Relaxed structures from a DFT study of the reaction SiH3CH3(g) → SiH2CH3* + H* (dissociative adsorption) at the two atoms of one dimer (bare Ge and bare Ge) on clean Si0.75Ge0.25(001)-2×1, strained to the lattice of Si (−1.0%)

They can include metastable forms and reference structures, such as a clean host or a free molecule. Learned potentials proposed many of the starting structures, and made any amorphous part.

A slab (CGe29H38Si84), relaxed in r2SCAN+rVV10 with the first 64 atoms held:
152
Lattice="15.3748 0 0 0 15.3748 0 0 0 27.5" pbc="T T F"
H 1.922 0.796 6.033
H 5.766 0.796 6.033
H 9.609 0.796 6.033
H 13.453 0.758 6
H 1.922 3.047 6.033
H 5.766 3.047 6.033
H 9.609 3.047 6.033
H 13.453 3.085 6
H 1.922 4.64 6.033
H 5.766 4.64 6.033
H 9.609 4.602 6
H 13.453 4.602 6
H 1.922 6.891 6.033
H 5.766 6.891 6.033
H 9.609 6.929 6
H 13.453 6.929 6
H 1.922 8.446 6
H 5.766 8.483 6.033
H 9.609 8.483 6.033
H 13.453 8.483 6.033
H 5.766 10.735 6.033
H 9.609 10.735 6.033
H 13.453 10.735 6.033
H 1.922 10.773 6
H 1.922 12.327 6.033
H 5.766 12.327 6.033
H 9.609 12.327 6.033
H 13.453 12.327 6.033
H 1.922 14.579 6.033
H 5.766 14.579 6.033
H 9.609 14.579 6.033
H 13.453 14.579 6.033
Si 1.922 1.922 7.009
Si 5.766 1.922 7.009
Si 9.609 1.922 7.009
Ge 13.453 1.922 7.009
Si 1.922 5.766 7.009
Si 5.766 5.766 7.009
Ge 9.609 5.766 7.009
Ge 13.453 5.766 7.009
Ge 1.922 9.609 7.009
Si 5.766 9.609 7.009
Si 9.609 9.609 7.009
Si 13.453 9.609 7.009
Si 1.922 13.453 7.009
Si 5.766 13.453 7.009
Si 9.609 13.453 7.009
Si 13.453 13.453 7.009
Si 0 1.922 8.391
Ge 3.844 1.922 8.391
Si 7.687 1.922 8.391
Si 11.531 1.922 8.391
Ge 0 5.766 8.391
Si 3.844 5.766 8.391
Si 7.687 5.766 8.391
Si 11.531 5.766 8.391
Si 0 9.609 8.391
Si 3.844 9.609 8.391
Si 7.687 9.609 8.391
Si 11.531 9.609 8.391
Ge 0 13.453 8.391
Ge 3.844 13.453 8.391
Si 7.687 13.453 8.391
Si 11.531 13.453 8.391
Si 7.609 3.849 9.743
Si 11.558 3.843 9.739
Si 7.658 11.528 9.745
Si 11.533 11.531 9.736
Si 7.675 0.001 9.76
Ge 11.586 0 9.795
Si 15.359 0.025 9.774
Si 15.322 3.815 9.773
Si 3.842 3.867 9.77
Si 0.021 7.715 9.764
Si 3.896 7.691 9.752
Ge 7.672 7.683 9.797
Ge 11.576 7.686 9.785
Si 3.841 11.51 9.763
Si 15.347 11.508 9.763
Ge 3.908 15.371 9.841
Si 1.963 7.697 11.045
Si 9.597 11.515 11.035
Si 1.909 0.01 11.08
Si 1.889 3.838 11.054
Ge 9.579 3.846 11.06
Si 9.636 7.678 11.123
Si 1.902 11.534 11.055
Si 9.6 15.373 11.081
Si 13.423 3.805 11.198
Si 5.726 3.851 11.192
Si 5.754 7.692 11.226
Ge 13.431 11.535 11.22
Ge 5.745 11.556 11.228
Si 13.51 0.007 11.25
Ge 13.528 7.712 11.265
Si 5.841 15.354 11.26
Si 1.909 1.925 12.4
Si 9.593 1.904 12.431
Si 1.905 5.768 12.374
Si 1.918 9.614 12.393
Si 9.632 9.619 12.406
Si 9.591 13.431 12.368
Si 1.921 13.461 12.393
Si 9.626 5.769 12.457
Si 13.409 1.919 12.634
Si 13.496 13.474 12.644
Ge 5.731 1.935 12.651
Ge 13.46 5.707 12.677
Ge 5.729 5.765 12.659
Ge 5.774 9.59 12.704
Si 13.453 9.639 12.7
Si 5.788 13.473 12.691
Si 3.696 1.83 13.943
Si 11.423 1.824 13.927
Si 0.13 5.64 13.945
Si 3.687 5.876 13.935
Si 0.1 9.737 13.932
Si 7.848 9.76 13.933
Si 0.106 13.336 13.93
Si 7.815 13.335 13.932
Si 3.747 13.598 13.91
Ge 11.458 13.558 13.933
Ge 0.045 2.023 13.963
Ge 7.761 2.035 14.032
Ge 7.791 5.656 14.008
Si 11.445 5.86 13.977
Si 3.708 9.471 13.95
Si 11.448 9.497 13.951
Si 10.576 3.844 14.702
Si 2.825 3.853 14.676
Si 0.954 7.694 14.655
Ge 2.865 11.545 14.737
Si 10.538 11.505 14.678
Si 0.978 15.348 14.701
Si 8.699 15.355 14.681
Ge 8.641 7.742 14.925
Si 10.917 0.028 15.42
Si 3.16 7.677 15.394
Si 0.562 11.537 15.428
Si 8.316 11.544 15.421
Ge 3.267 0.007 15.535
Si 0.626 3.87 15.455
Ge 11.089 7.695 15.592
Ge 8.332 3.845 15.663
H 5.707 5.861 16.625
H 5.878 8.945 16.633
H 8.004 7.814 16.707
Si 6.656 7.983 17.442
C 5.89 6.304 17.606
H 4.929 6.387 18.119
H 6.537 5.632 18.172
H 7.065 8.582 18.734

A slab (CGe29H38Si84), relaxed in r2SCAN+rVV10 with the first 64 atoms held:
152
Lattice="15.3748 0 0 0 15.3748 0 0 0 27.5" pbc="T T F"
H 1.922 0.796 6.033
H 5.766 0.796 6.033
H 9.609 0.796 6.033
H 13.453 0.758 6
H 1.922 3.047 6.033
H 5.766 3.047 6.033
H 9.609 3.047 6.033
H 13.453 3.085 6
H 1.922 4.64 6.033
H 5.766 4.64 6.033
H 9.609 4.602 6
H 13.453 4.602 6
H 1.922 6.891 6.033
H 5.766 6.891 6.033
H 9.609 6.929 6
H 13.453 6.929 6
H 1.922 8.446 6
H 5.766 8.483 6.033
H 9.609 8.483 6.033
H 13.453 8.483 6.033
H 5.766 10.735 6.033
H 9.609 10.735 6.033
H 13.453 10.735 6.033
H 1.922 10.773 6
H 1.922 12.327 6.033
H 5.766 12.327 6.033
H 9.609 12.327 6.033
H 13.453 12.327 6.033
H 1.922 14.579 6.033
H 5.766 14.579 6.033
H 9.609 14.579 6.033
H 13.453 14.579 6.033
Si 1.922 1.922 7.009
Si 5.766 1.922 7.009
Si 9.609 1.922 7.009
Ge 13.453 1.922 7.009
Si 1.922 5.766 7.009
Si 5.766 5.766 7.009
Ge 9.609 5.766 7.009
Ge 13.453 5.766 7.009
Ge 1.922 9.609 7.009
Si 5.766 9.609 7.009
Si 9.609 9.609 7.009
Si 13.453 9.609 7.009
Si 1.922 13.453 7.009
Si 5.766 13.453 7.009
Si 9.609 13.453 7.009
Si 13.453 13.453 7.009
Si 0 1.922 8.391
Ge 3.844 1.922 8.391
Si 7.687 1.922 8.391
Si 11.531 1.922 8.391
Ge 0 5.766 8.391
Si 3.844 5.766 8.391
Si 7.687 5.766 8.391
Si 11.531 5.766 8.391
Si 0 9.609 8.391
Si 3.844 9.609 8.391
Si 7.687 9.609 8.391
Si 11.531 9.609 8.391
Ge 0 13.453 8.391
Ge 3.844 13.453 8.391
Si 7.687 13.453 8.391
Si 11.531 13.453 8.391
Si 7.609 3.849 9.742
Si 11.561 3.843 9.74
Si 7.659 11.528 9.744
Si 11.533 11.53 9.739
Si 7.675 0.001 9.76
Ge 11.588 0 9.794
Si 15.357 0.025 9.774
Si 15.321 3.816 9.774
Si 3.84 3.867 9.769
Si 0.02 7.714 9.765
Si 3.896 7.691 9.75
Ge 7.674 7.683 9.796
Ge 11.578 7.686 9.785
Si 3.839 11.51 9.762
Si 15.345 11.508 9.763
Ge 3.906 15.371 9.84
Si 1.963 7.696 11.044
Si 9.595 11.513 11.036
Si 1.908 0.01 11.079
Si 1.888 3.839 11.054
Ge 9.58 3.845 11.057
Si 9.638 7.677 11.123
Si 1.9 11.534 11.053
Si 9.602 15.37 11.077
Si 5.725 3.85 11.188
Si 13.424 3.809 11.203
Si 5.754 7.692 11.223
Ge 13.431 11.532 11.226
Ge 5.744 11.558 11.223
Si 13.509 0.008 11.251
Ge 13.528 7.712 11.269
Si 5.839 15.354 11.258
Si 1.907 1.925 12.399
Si 9.596 1.902 12.424
Si 1.908 5.769 12.376
Si 1.92 9.614 12.39
Si 9.629 9.616 12.41
Si 9.591 13.431 12.367
Si 1.92 13.461 12.391
Si 9.626 5.765 12.456
Ge 5.727 1.935 12.648
Si 13.409 1.92 12.635
Si 13.496 13.475 12.646
Ge 13.46 5.712 12.687
Ge 5.729 5.763 12.655
Ge 5.771 9.593 12.695
Si 13.453 9.636 12.709
Si 5.785 13.474 12.689
Si 3.694 1.829 13.942
Si 11.421 1.824 13.925
Si 3.692 5.877 13.937
Si 3.711 9.472 13.945
Si 0.107 9.735 13.936
Si 7.838 9.764 13.929
Si 0.107 13.336 13.929
Si 7.811 13.336 13.928
Si 3.745 13.601 13.908
Ge 11.457 13.557 13.933
Ge 0.045 2.026 13.965
Ge 7.761 2.029 14.02
Si 0.136 5.649 13.951
Ge 7.79 5.651 14.001
Si 11.439 5.865 13.984
Si 11.444 9.494 13.956
Si 10.572 3.844 14.7
Si 2.826 3.854 14.674
Si 0.977 7.698 14.666
Ge 2.868 11.546 14.734
Si 10.532 11.506 14.672
Si 0.978 15.351 14.7
Si 8.697 15.353 14.676
Ge 8.617 7.742 14.924
Si 10.914 0.028 15.416
Si 3.189 7.68 15.401
Si 0.569 11.538 15.428
Si 8.313 11.546 15.413
Ge 3.265 0.007 15.534
Si 0.628 3.872 15.455
Ge 11.062 7.698 15.599
Ge 8.324 3.832 15.654
H 7.67 7.958 16.559
H 5.949 5.531 17.042
H 5.121 6.907 17.789
C 5.976 6.235 17.876
H 8.776 6.314 17.943
Si 7.573 7.171 17.885
H 5.88 5.664 18.802
H 7.646 8.245 18.902

A slab (CGe29H38Si84), relaxed in r2SCAN+rVV10 with the first 64 atoms held:
152
Lattice="15.3748 0 0 0 15.3748 0 0 0 27.5" pbc="T T F"
H 1.922 0.796 6.033
H 5.766 0.796 6.033
H 9.609 0.796 6.033
H 13.453 0.758 6
H 1.922 3.047 6.033
H 5.766 3.047 6.033
H 9.609 3.047 6.033
H 13.453 3.085 6
H 1.922 4.64 6.033
H 5.766 4.64 6.033
H 9.609 4.602 6
H 13.453 4.602 6
H 1.922 6.891 6.033
H 5.766 6.891 6.033
H 9.609 6.929 6
H 13.453 6.929 6
H 1.922 8.446 6
H 5.766 8.483 6.033
H 9.609 8.483 6.033
H 13.453 8.483 6.033
H 5.766 10.735 6.033
H 9.609 10.735 6.033
H 13.453 10.735 6.033
H 1.922 10.773 6
H 1.922 12.327 6.033
H 5.766 12.327 6.033
H 9.609 12.327 6.033
H 13.453 12.327 6.033
H 1.922 14.579 6.033
H 5.766 14.579 6.033
H 9.609 14.579 6.033
H 13.453 14.579 6.033
Si 1.922 1.922 7.009
Si 5.766 1.922 7.009
Si 9.609 1.922 7.009
Ge 13.453 1.922 7.009
Si 1.922 5.766 7.009
Si 5.766 5.766 7.009
Ge 9.609 5.766 7.009
Ge 13.453 5.766 7.009
Ge 1.922 9.609 7.009
Si 5.766 9.609 7.009
Si 9.609 9.609 7.009
Si 13.453 9.609 7.009
Si 1.922 13.453 7.009
Si 5.766 13.453 7.009
Si 9.609 13.453 7.009
Si 13.453 13.453 7.009
Si 0 1.922 8.391
Ge 3.844 1.922 8.391
Si 7.687 1.922 8.391
Si 11.531 1.922 8.391
Ge 0 5.766 8.391
Si 3.844 5.766 8.391
Si 7.687 5.766 8.391
Si 11.531 5.766 8.391
Si 0 9.609 8.391
Si 3.844 9.609 8.391
Si 7.687 9.609 8.391
Si 11.531 9.609 8.391
Ge 0 13.453 8.391
Ge 3.844 13.453 8.391
Si 7.687 13.453 8.391
Si 11.531 13.453 8.391
Si 7.608 3.849 9.742
Si 11.56 3.842 9.738
Si 7.657 11.527 9.744
Si 11.534 11.53 9.738
Si 7.675 0.002 9.761
Ge 11.587 0 9.794
Si 15.357 0.025 9.774
Si 15.321 3.816 9.774
Si 3.84 3.867 9.769
Si 0.021 7.714 9.765
Si 3.896 7.691 9.75
Ge 7.672 7.684 9.796
Ge 11.578 7.687 9.785
Si 3.839 11.51 9.762
Si 15.346 11.507 9.764
Ge 3.907 15.372 9.84
Si 1.963 7.696 11.045
Si 9.596 11.514 11.034
Si 1.908 0.01 11.079
Si 9.601 0 11.08
Si 1.888 3.839 11.053
Ge 9.58 3.844 11.055
Si 9.637 7.678 11.121
Si 1.901 11.531 11.056
Si 5.724 3.85 11.189
Si 13.423 3.808 11.202
Si 5.753 7.691 11.225
Ge 13.432 11.531 11.226
Ge 5.744 11.557 11.224
Si 13.508 0.007 11.251
Ge 13.528 7.712 11.268
Si 5.839 15.357 11.259
Si 1.907 1.925 12.398
Si 9.596 1.906 12.431
Si 1.907 5.768 12.375
Si 1.92 9.611 12.394
Si 9.628 9.618 12.407
Si 9.59 13.432 12.364
Si 1.92 13.46 12.39
Si 9.626 5.765 12.451
Si 13.407 1.92 12.635
Si 13.496 13.474 12.645
Ge 5.728 1.937 12.653
Ge 13.462 5.712 12.685
Ge 5.726 5.761 12.656
Ge 5.769 9.592 12.698
Si 13.456 9.635 12.71
Si 5.783 13.475 12.687
Si 3.692 1.829 13.944
Si 11.422 1.827 13.932
Si 3.689 5.872 13.938
Si 0.109 9.729 13.941
Si 7.839 9.766 13.929
Si 0.107 13.335 13.929
Si 7.81 13.343 13.924
Si 3.744 13.597 13.908
Ge 11.456 13.556 13.93
Ge 0.043 2.024 13.961
Ge 7.76 2.041 14.03
Ge 7.79 5.648 13.995
Si 0.136 5.65 13.951
Si 11.437 5.857 13.977
Si 3.71 9.462 13.951
Si 11.444 9.494 13.954
Si 10.569 3.844 14.717
Si 2.816 3.851 14.677
Si 0.986 7.694 14.676
Ge 2.869 11.54 14.733
Si 10.531 11.506 14.671
Si 0.977 15.35 14.698
Si 8.696 15.361 14.676
Ge 8.615 7.739 14.914
Si 10.912 0.025 15.415
Si 3.2 7.67 15.415
Si 0.572 11.537 15.426
Si 8.31 11.553 15.409
Ge 3.265 0.005 15.534
Si 0.614 3.87 15.455
Ge 11.064 7.69 15.585
Ge 8.314 3.851 15.668
H 7.646 7.866 16.543
H 8.791 6.368 18.048
Si 7.989 7.609 18.027
H 9.792 9.279 18.165
H 6.65 7.38 18.619
H 8.237 9.986 18.625
C 8.861 9.096 18.704
H 9.104 8.932 19.757
